Relaxed surfaces of CaHf2Ir3 (P4/mmm)

Miller indices refer to the conventional cell with roughly a = 3.2 Å, c = 10.7 Å. A slab's termination, or an adsorbate's site, needn't be the most stable one. Unless it was free, the lattice is the bulk crystal's, which may come from another functional.

A (001) slab (2 Ca, 4 Hf and 6 Ir atoms), relaxed in RPBE:
12
Lattice="4.6156 0 0 0 4.6156 0 0 0 25.8315" pbc="T T F"
Ca 0 0 7.808
Ir 2.308 0 9.718
Ir 0 2.308 9.718
Hf 2.308 2.308 11.129
Hf 0 0 11.215
Ir 2.308 0 12.916
Ir 0 2.308 12.916
Hf 2.308 2.308 14.616
Hf 0 0 14.702
Ir 2.308 0 16.113
Ir 0 2.308 16.113
Ca 2.308 2.308 18.024

A (001) slab with CO added as an adsorbate (1 C, 4 Ca, 8 Hf, 12 Ir and 1 O atoms), relaxed in RPBE with the first 18 atoms held:
26
Lattice="4.6156 4.6156 0 -4.6156 4.6156 0 0 0 25.8315" pbc="T T F"
Ca 0 0 6.558
Ca 0 4.616 6.558
Ir 0 2.308 8.468
Ir -2.308 4.616 8.468
Ir 2.308 4.616 8.468
Ir 0 6.923 8.468
Hf -2.308 2.308 9.879
Hf 2.308 2.308 9.879
Hf 0 0 9.965
Hf 0 4.616 9.965
Ir 0 2.308 11.666
Ir -2.308 4.616 11.666
Ir 2.308 4.616 11.666
Ir 0 6.923 11.666
Hf -2.308 2.308 13.366
Hf 2.308 2.308 13.366
Hf 0 0 13.452
Hf 0 4.616 13.452
Ir -2.297 4.611 14.847
Ir 2.318 4.618 14.85
Ir 0.012 6.924 14.821
Ir 0.099 2.306 15.062
Ca 2.042 6.926 16.835
Ca -2.023 6.918 16.858
C -0.056 2.29 16.998
O 0.602 2.281 18.057

A (001) slab with CO added as an adsorbate (1 C, 4 Ca, 8 Hf, 12 Ir and 1 O atoms), relaxed in RPBE with the first 18 atoms held:
26
Lattice="4.6156 4.6156 0 -4.6156 4.6156 0 0 0 25.8315" pbc="T T F"
Ca 0 0 6.558
Ca 0 4.616 6.558
Ir 0 2.308 8.468
Ir -2.308 4.616 8.468
Ir 2.308 4.616 8.468
Ir 0 6.923 8.468
Hf -2.308 2.308 9.879
Hf 2.308 2.308 9.879
Hf 0 0 9.965
Hf 0 4.616 9.965
Ir 0 2.308 11.666
Ir -2.308 4.616 11.666
Ir 2.308 4.616 11.666
Ir 0 6.923 11.666
Hf -2.308 2.308 13.366
Hf 2.308 2.308 13.366
Hf 0 0 13.452
Hf 0 4.616 13.452
Ir -0.007 2.325 14.836
Ir 2.31 4.616 14.837
Ir -0.007 6.906 14.836
Ir -2.357 4.616 15.087
Ca 2.361 2.609 16.85
Ca 2.361 6.623 16.85
C -2.816 4.616 16.871
O -2.978 4.616 18.077
